Relaxed surfaces of PdTeSe (P3m1)

Miller indices refer to the conventional cell with roughly a = 3.9 Å, c = 5.0 Å. A slab's termination, or an adsorbate's site, needn't be the most stable one. Unless it was free, the lattice is the bulk crystal's, which may come from another functional.

A (0001) slab (3 Pd, 3 Se and 3 Te atoms), relaxed in r2SCAN+rVV10 with the first 3 atoms held:
9
Lattice="3.9084 0 0 -1.9542 3.3848 0 0 0 26.9219" pbc="T T F"
Se 1.954 1.128 12.124
Pd 0 0 13.39
Te 0 2.257 14.798
Se 1.954 1.128 7.183
Pd 0 0 8.428
Te 0 2.257 9.789
Se 1.954 1.128 17.105
Pd 0 0 18.366
Te 0 2.257 19.795
